Relaxed structures: Fm-3m TiN(100) on Pnma YAlO3(001)

9 cells of TiN(100) on 2 of YAlO3(001), with [02-1] along [110]; the film is strained by +1.2% and −4.2% in the plane and +0.7% along its normal. The learned potential PET-MAD placed the film on the substrate, for up to three pairs of terminations. DFT then relaxed up to 6 Å on each side of the interface, with the rest of the substrate held and the rest of the film rigid, and the same atoms of each slab alone.

The strained slab of Fm-3m TiN(100) alone (54 N and 54 Ti atoms), relaxed in r2SCAN+rVV10:
108
Lattice="5.3082 7.3587 0 -5.3082 7.3587 0 0 0 24" pbc="T T F"
N -1.343 2.479 6.629
N 1.016 4.115 6.629
N -3.113 4.932 6.629
N 3.375 5.75 6.629
N -0.753 6.568 6.629
N -4.882 7.385 6.629
N 1.606 8.203 6.629
N -2.523 9.02 6.629
N -0.163 10.656 6.629
Ti 0.721 2.071 6.816
Ti -1.048 4.524 6.816
Ti 1.311 6.159 6.816
Ti -2.818 6.976 6.816
Ti 3.67 7.794 6.816
Ti -0.459 8.612 6.816
Ti 1.901 10.247 6.816
Ti -2.228 11.065 6.816
Ti 0.131 12.7 6.816
N 0.722 2.071 8.799
N -1.048 4.524 8.799
N 1.311 6.159 8.799
N -2.817 6.977 8.799
N 3.67 7.794 8.799
N -0.458 8.612 8.799
N 1.901 10.247 8.799
N -2.227 11.065 8.799
N 0.132 12.7 8.799
Ti -1.343 2.48 8.851
Ti 1.017 4.115 8.851
Ti -3.112 4.933 8.851
Ti 3.376 5.75 8.851
Ti -0.753 6.568 8.851
Ti -4.882 7.386 8.851
Ti 1.606 8.203 8.851
Ti -2.522 9.021 8.851
Ti -0.163 10.656 8.851
Ti 0.722 2.071 10.9
Ti -1.048 4.524 10.9
Ti 1.312 6.159 10.9
Ti -2.817 6.977 10.9
Ti 3.671 7.794 10.899
Ti -0.458 8.612 10.9
Ti 1.902 10.248 10.899
Ti -2.227 11.065 10.9
Ti 0.132 12.7 10.9
N -1.343 2.48 10.97
N 1.017 4.115 10.97
N -3.112 4.933 10.97
N 3.376 5.75 10.97
N -0.753 6.568 10.97
N -4.881 7.385 10.97
N 1.606 8.203 10.97
N -2.522 9.021 10.97
N -0.163 10.656 10.97
N 0.723 2.071 13.049
N -1.047 4.524 13.049
N 1.313 6.159 13.049
N -2.816 6.977 13.049
N 3.672 7.794 13.049
N -0.457 8.612 13.049
N 1.902 10.247 13.049
N -2.226 11.065 13.049
N 0.133 12.7 13.049
Ti -1.343 2.481 13.08
Ti 1.016 4.116 13.08
Ti -3.112 4.934 13.08
Ti 3.375 5.751 13.08
Ti -0.753 6.569 13.08
Ti -4.882 7.386 13.08
Ti 1.606 8.204 13.08
Ti -2.522 9.022 13.08
Ti -0.163 10.657 13.08
Ti 0.719 2.069 15.168
N -1.343 2.478 15.189
N 1.016 4.113 15.189
Ti -1.05 4.522 15.168
N -3.113 4.931 15.189
N 3.375 5.749 15.189
Ti 1.309 6.158 15.168
N -0.754 6.566 15.189
Ti -2.82 6.975 15.168
N -4.882 7.384 15.189
Ti 3.668 7.793 15.168
N 1.605 8.202 15.189
Ti -0.46 8.61 15.168
N -2.523 9.019 15.189
Ti 1.899 10.246 15.168
N -0.164 10.655 15.189
Ti -2.23 11.063 15.168
Ti 0.129 12.699 15.168
Ti -1.343 2.478 17.184
Ti 1.016 4.113 17.184
Ti -3.112 4.931 17.184
Ti 3.375 5.748 17.184
Ti -0.753 6.566 17.184
Ti -4.882 7.383 17.184
Ti 1.606 8.201 17.184
Ti -2.522 9.019 17.184
Ti -0.163 10.654 17.184
N 0.722 2.07 17.383
N -1.048 4.523 17.383
N 1.312 6.158 17.383
N -2.817 6.976 17.383
N 3.671 7.794 17.383
N -0.458 8.611 17.383
N 1.901 10.247 17.383
N -2.227 11.064 17.383
N 0.132 12.7 17.383

The interface (28 Al, 54 N, 84 O, 54 Ti and 28 Y atoms), relaxed in r2SCAN+rVV10:
248
Lattice="5.3082 7.3587 0 -5.3082 7.3587 0 0 0 43.2" pbc="T T F"
O -1.916 7.465 6.5
O 3.392 7.465 6.5
O 1.704 3.605 6.588
O 1.704 10.964 6.588
O 0.145 5.619 7.101
O 0.145 12.978 7.101
Y -2.851 5.644 7.428
Y 2.457 5.644 7.428
Al -0.358 7.308 7.529
Al 4.95 7.308 7.529
Y -2.548 9.334 7.486
Y 2.76 9.334 7.486
Al 0.192 3.791 7.572
Al 0.192 11.15 7.572
O -0.114 1.831 7.694
O -0.114 9.19 7.694
O -1.508 3.99 8.458
O -1.508 11.349 8.458
O -1.44 6.945 8.883
O 3.868 6.945 8.883
O -4.115 7.127 8.914
O 1.193 7.127 8.914
O 1.087 3.94 9.154
O 1.087 11.298 9.154
O -2.738 9.215 9.715
O 2.57 9.215 9.715
Y 0.251 1.824 10.142
Y -0.212 5.529 10.09
Y 0.251 9.183 10.142
Y -0.212 12.888 10.09
Al -2.646 3.687 10.156
Al -2.647 7.352 10.161
Al 2.661 7.352 10.161
Al -2.647 11.046 10.156
O -2.558 5.495 10.604
O 2.75 5.495 10.604
O -1.076 3.365 11.183
O -1.076 10.724 11.183
O -1.124 7.72 11.281
O 4.185 7.72 11.281
O -3.788 7.678 11.626
O 1.52 7.678 11.626
O 1.568 3.343 11.69
O 1.568 10.701 11.69
O 0.111 5.519 12.308
O 0.111 12.878 12.308
Al 0 0 12.737
Al 0 3.679 12.737
Al 0 7.359 12.737
Y -2.378 9.198 12.676
Y 2.93 9.198 12.676
Al 0 11.038 12.737
Y -2.93 5.519 12.798
Y 2.378 5.519 12.798
O -0.111 1.84 13.167
O -0.111 9.198 13.167
O -1.556 4.001 13.803
O -1.556 7.037 13.803
O 3.752 7.037 13.803
O -1.556 11.36 13.803
O 1.098 4.001 14.255
O -4.21 7.037 14.255
O 1.098 7.037 14.255
O 1.098 11.36 14.255
O -2.765 9.198 14.892
O 2.543 9.198 14.892
Al -2.654 3.679 15.321
Al 2.654 3.679 15.321
Y -0.276 5.519 15.26
Al -2.654 7.359 15.321
Al 2.654 7.359 15.321
Y -0.276 12.878 15.26
Y 0.276 1.84 15.382
Y 0.276 9.198 15.382
O -2.543 5.519 15.751
O 2.765 5.519 15.751
O -1.098 3.357 16.387
O -1.098 7.681 16.387
O 4.21 7.681 16.387
O -1.098 10.716 16.387
O 1.556 3.357 16.839
O -3.752 7.681 16.839
O 1.556 7.681 16.839
O 1.556 10.716 16.839
O 0.111 5.519 17.476
O 0.111 12.878 17.476
Y -2.378 9.198 17.844
Y 2.93 9.198 17.844
Al 0 0 17.905
Al 0 3.679 17.905
Al 0 7.359 17.905
Al 0 11.038 17.905
Y -2.93 5.519 17.966
Y 2.378 5.519 17.966
O -0.111 1.84 18.335
O -0.111 9.198 18.335
O -1.556 3.993 18.956
O -1.548 7.031 18.991
O 3.772 7.063 19.03
O -1.545 11.385 18.992
O 1.103 4.032 19.412
O -4.196 7.01 19.374
O 1.101 7.026 19.422
O 1.079 11.33 19.486
O -2.764 9.216 20.031
O 2.506 9.216 20.044
Y -0.298 5.525 20.363
Al 2.678 10.997 20.433
Y 0.26 1.796 20.538
Al 2.658 3.707 20.538
Al -2.676 7.377 20.499
Al 2.642 7.372 20.532
Y 0.216 9.184 20.537
Y -0.205 12.906 20.552
O -2.626 5.455 20.886
O 2.834 5.546 20.999
O -1.166 3.248 21.559
O -1.19 7.688 21.626
O -1.052 10.713 21.558
O 4.14 7.679 21.748
O -3.917 7.693 21.821
O 1.517 7.828 21.941
O 1.486 3.366 21.959
O 1.483 10.656 22.435
O -0.257 5.526 22.532
Al 0.006 3.747 22.95
Al 0.141 7.289 22.968
O 0.101 12.823 23.013
Y -2.755 5.3 23.108
Y -2.616 9.13 23.217
Y 3.097 9.2 23.181
Al -0.208 10.825 23.183
Y 3.037 5.806 23.308
Al -5.01 7.425 23.338
O 0.302 1.955 23.727
O -0.351 8.916 23.773
O -1.42 3.908 24.049
O -1.845 11.123 23.986
O 1.259 6.546 24.143
O -3.284 7.149 24.079
N 0.92 4.14 25.937
N -2.608 9.071 25.915
Ti 0.587 2.111 26.048
Ti -1.151 4.503 26.024
N -3.217 4.954 25.95
N 3.304 5.773 25.975
Ti 1.162 6.207 26.01
N -0.866 6.601 25.97
Ti -2.919 7.017 26.049
Ti -0.51 8.67 26.028
N -0.201 10.696 26.038
Ti -2.28 11.103 26.018
N -1.452 2.445 26.095
N -4.983 7.409 26.08
Ti 3.622 7.766 26.084
N 1.525 8.277 26.082
Ti 1.821 10.277 26.236
Ti 0.068 12.727 26.187
N 0.639 2.105 28.113
Ti 0.926 4.146 28.141
N -1.134 4.546 28.118
N 1.209 6.182 28.124
N -2.904 7.016 28.133
N -0.551 8.64 28.11
Ti -2.618 9.052 28.131
N -2.324 11.091 28.113
Ti -1.415 2.477 28.197
Ti -3.178 4.983 28.185
Ti 3.258 5.777 28.171
Ti -0.843 6.6 28.151
Ti -4.979 7.431 28.19
N 3.579 7.809 28.157
Ti 1.52 8.214 28.194
N 1.815 10.277 28.175
Ti -0.269 10.674 28.185
N 0.042 12.729 28.153
Ti 0.633 2.103 30.231
Ti -1.141 4.551 30.237
Ti 1.218 6.185 30.246
Ti -2.909 7.003 30.237
Ti -0.552 8.639 30.233
Ti -2.312 11.096 30.231
Ti 0.041 12.726 30.244
N -1.43 2.505 30.316
N 0.925 4.143 30.29
N -3.2 4.962 30.306
N 3.282 5.776 30.302
N -0.845 6.596 30.293
N -4.969 7.414 30.311
Ti 3.579 7.81 30.27
N 1.513 8.227 30.312
N -2.613 9.049 30.287
Ti 1.812 10.278 30.262
N -0.255 10.681 30.306
N 0.632 2.098 32.388
Ti -1.433 2.507 32.42
Ti 0.926 4.143 32.42
N -1.137 4.551 32.388
Ti -3.203 4.96 32.42
Ti 3.285 5.778 32.42
N 1.222 6.186 32.388
Ti -0.844 6.595 32.42
N -2.907 7.003 32.388
Ti -4.972 7.413 32.42
N 3.581 7.821 32.388
Ti 1.516 8.231 32.42
N -0.547 8.639 32.388
Ti -2.613 9.048 32.42
N 1.812 10.274 32.388
Ti -0.254 10.684 32.42
N -2.317 11.092 32.388
N 0.042 12.727 32.388
Ti 0.628 2.096 34.508
N -1.434 2.505 34.529
N 0.925 4.14 34.529
Ti -1.141 4.549 34.508
N -3.203 4.958 34.529
N 3.284 5.775 34.529
Ti 1.218 6.184 34.508
N -0.844 6.593 34.529
Ti -2.91 7.002 34.508
N -4.973 7.411 34.529
Ti 3.577 7.819 34.508
N 1.515 8.228 34.529
Ti -0.551 8.637 34.508
N -2.614 9.046 34.529
Ti 1.808 10.272 34.508
N -0.254 10.681 34.529
Ti -2.32 11.09 34.508
Ti 0.039 12.725 34.508
Ti -1.433 2.504 36.524
Ti 0.926 4.139 36.524
Ti -3.203 4.957 36.524
Ti 3.285 5.775 36.524
Ti -0.844 6.592 36.524
Ti -4.972 7.41 36.524
Ti 1.516 8.228 36.524
Ti -2.613 9.045 36.524
Ti -0.254 10.681 36.524
N 0.631 2.097 36.722
N -1.138 4.55 36.722
N 1.221 6.185 36.722
N -2.907 7.003 36.722
N 3.58 7.82 36.722
N -0.548 8.638 36.722
N 1.811 10.273 36.722
N -2.318 11.091 36.722
N 0.042 12.726 36.722
